Relaxed structures from a DFT study of the aqueous cleavage of the Si-Si bond of SiHF-Si on an edge of a ten-atom cage cut from silicon and capped with H, as on a (100) face (a cluster model of silicon) by HF2⁻; 3 further explicit waters

They can include metastable forms and fragments. Learned potentials proposed many of the starting structures.

The reactants' complex (3 F, 22 H, 3 O and 10 Si atoms, charge -1, singlet), relaxed in B3LYP-D4 in a continuum of water:
38
pbc="F F F"
F -2.175 1.956 -0.267
Si -1.336 0.545 0.076
Si 0.187 1.278 1.704
Si 0.922 3.375 0.937
Si 1.933 3.132 -1.171
Si 3.778 1.696 -0.954
Si 3.065 -0.408 -0.192
Si 2.078 -0.09 1.91
Si 1.592 -1.281 -1.794
Si -0.292 0.099 -1.978
Si 0.448 2.198 -2.735
F -0.326 -1.727 0.679
F -1.207 -2.242 2.733
O -4.398 -2.581 -0.151
O -3.893 -2.142 2.515
O -1.81 -3.291 -0.988
H -2.444 -0.332 0.505
H -0.491 1.444 3.024
H -0.217 4.332 0.846
H 1.919 3.955 1.88
H 2.395 4.465 -1.658
H 4.759 2.279 0.006
H 4.463 1.558 -2.27
H 4.254 -1.302 -0.06
H 3.071 0.639 2.755
H 1.789 -1.375 2.596
H 1.247 -2.699 -1.521
H 2.302 -1.252 -3.107
H -1.267 -0.457 -2.961
H -0.707 3.116 -2.949
H 1.156 2.06 -4.039
H -0.777 -2 1.773
H -4.25 -2.403 0.811
H -4.633 -1.72 -0.528
H -4.256 -2.844 3.075
H -2.916 -2.196 2.635
H -2.725 -3.042 -0.727
H -1.238 -2.743 -0.41

The products' complex (3 F, 22 H, 3 O and 10 Si atoms, charge -1, singlet), relaxed in B3LYP-D4 in a continuum of water:
38
pbc="F F F"
F -0.824 -0.757 -0.804
Si -2.142 0.224 -0.222
Si -0.852 0.613 1.697
Si 1.322 1.305 1.153
Si 2.58 -0.298 -0.011
Si 2.711 -2.253 1.273
Si 0.542 -3.055 1.647
Si -0.676 -1.435 2.832
Si -0.436 -3.703 -0.392
Si 0.576 -2.835 -2.329
Si 1.793 -0.831 -2.161
F -1.972 1.209 -1.558
F -3.445 1.257 0.333
O -0.027 3.052 -2.256
O -0.682 4.822 -0.247
O -3.114 3.97 0.853
H -3.096 -0.889 -0.425
H -1.441 1.606 2.644
H 1.295 2.57 0.369
H 2.062 1.602 2.416
H 3.959 0.258 -0.165
H 3.387 -1.974 2.572
H 3.52 -3.281 0.557
H 0.624 -4.271 2.512
H -2.035 -1.972 3.129
H 0.002 -1.235 4.146
H -0.308 -5.191 -0.459
H -1.894 -3.414 -0.392
H 1.504 -3.882 -2.854
H 3.01 -0.986 -3.016
H 1.025 0.3 -2.744
H -0.478 -2.66 -3.369
H -0.652 2.327 -2.063
H 0.849 2.659 -2.121
H -0.406 4.218 -0.98
H -0.818 5.682 -0.672
H -3.21 3.018 0.656
H -2.256 4.232 0.451

An intermediate (3 F, 22 H, 3 O and 10 Si atoms, charge -1, singlet), relaxed in B3LYP-D4 in a continuum of water:
38
pbc="F F F"
F 0.113 0.247 -2.954
Si 0.439 -0.351 -1.401
Si -1.71 -1.108 -0.833
Si -2.085 -1.172 1.48
Si -1.566 0.909 2.43
Si -3.03 2.493 1.5
Si -2.715 2.6 -0.824
Si -3.185 0.484 -1.733
Si -0.497 3.259 -1.24
Si 0.98 1.671 -0.336
Si 0.623 1.621 1.979
F 0.87 -3.952 0.266
F 2.502 -4.357 -1.278
O 3.752 -0.893 0.832
O 1.056 -1.336 0.716
O 4.366 -2.472 -1.306
H 1.498 -1.31 -1.776
H -1.994 -2.442 -1.442
H -3.54 -1.416 1.712
H -1.349 -2.279 2.144
H -1.785 0.857 3.907
H -2.78 3.833 2.105
H -4.441 2.12 1.801
H -3.65 3.611 -1.402
H -3.078 0.531 -3.218
H -4.596 0.134 -1.399
H -0.277 4.592 -0.609
H -0.277 3.417 -2.704
H 2.386 2.077 -0.633
H 1.629 0.791 2.69
H 0.757 3.013 2.504
H 5.22 -2.921 -1.227
H 4.034 -1.433 0.049
H 1.676 -4.161 -0.504
H 0.974 -2.313 0.603
H 2.027 -1.173 0.813
H 3.69 -3.197 -1.307
H 3.963 0.024 0.596

An intermediate (3 F, 22 H, 3 O and 10 Si atoms, charge -1, singlet), relaxed in B3LYP-D4 in a continuum of water:
38
pbc="F F F"
F -2.425 -0.681 2.149
Si -1.106 0.228 1.433
Si -2.13 0.335 -0.686
Si -3.314 -1.663 -1.023
Si -1.854 -3.493 -0.827
Si -0.212 -3.298 -2.494
Si 0.999 -1.309 -2.19
Si -0.507 0.484 -2.372
Si 2.04 -1.414 -0.088
Si 0.416 -1.563 1.597
Si -0.771 -3.559 1.257
F 1.83 6.145 3.028
F 0.315 1.309 0.746
O -0.016 3.83 -0.1
O 2.512 1.986 2.121
O 2.243 4.557 1.246
H -1.239 1.29 2.463
H -3.076 1.486 -0.812
H -3.917 -1.704 -2.388
H -4.434 -1.798 -0.05
H -2.611 -4.764 -1.039
H -0.852 -3.302 -3.841
H 0.711 -4.468 -2.437
H 2.036 -1.206 -3.261
H 0.224 1.781 -2.325
H -1.146 0.4 -3.719
H 2.913 -2.625 -0.079
H 2.933 -0.238 0.106
H 1.094 -1.623 2.929
H 0.148 -4.735 1.257
H -1.767 -3.788 2.342
H 3.254 1.499 1.731
H 0.068 3.821 -1.066
H 0.05 2.882 0.163
H 1.719 1.665 1.631
H 2.451 3.656 1.607
H 1.426 4.404 0.705
H 1.992 5.47 2.286

An intermediate (3 F, 22 H, 3 O and 10 Si atoms, charge -1, singlet), relaxed in B3LYP-D4 in a continuum of water:
38
pbc="F F F"
F 0.135 -0.337 2.343
Si 1.244 0.84 2.116
Si 2.853 0.226 0.531
Si 2.469 -2.012 -0.08
Si 0.93 -2.237 -1.832
Si 1.859 -1.039 -3.622
Si 1.728 1.255 -3.157
Si 2.99 1.765 -1.242
Si -0.503 1.803 -2.692
Si -1.219 0.94 -0.615
Si -1.152 -1.342 -1.213
F 1.993 0.828 3.57
F -3.088 1.904 3.569
O -3.699 -1.561 2.094
O -2.101 -0.634 4.161
O -3.837 1.079 1.448
H 0.547 2.139 2.094
H 4.145 0.274 1.283
H 3.786 -2.578 -0.495
H 2.039 -2.758 1.136
H 0.884 -3.691 -2.187
H 3.269 -1.468 -3.853
H 1.109 -1.321 -4.881
H 2.339 2.022 -4.288
H 2.59 3.102 -0.715
H 4.437 1.858 -1.597
H -0.588 3.298 -2.75
H -1.349 1.328 -3.832
H 0.173 0.972 0.016
H -1.641 -2.224 -0.101
H -2.091 -1.626 -2.345
H -3.415 1.578 2.631
H -3.114 -1.978 1.441
H -3.111 -1.35 2.861
H -2.406 0.295 4.088
H -1.233 -0.629 3.724
H -3.09 1.182 0.788
H -3.881 0.096 1.602
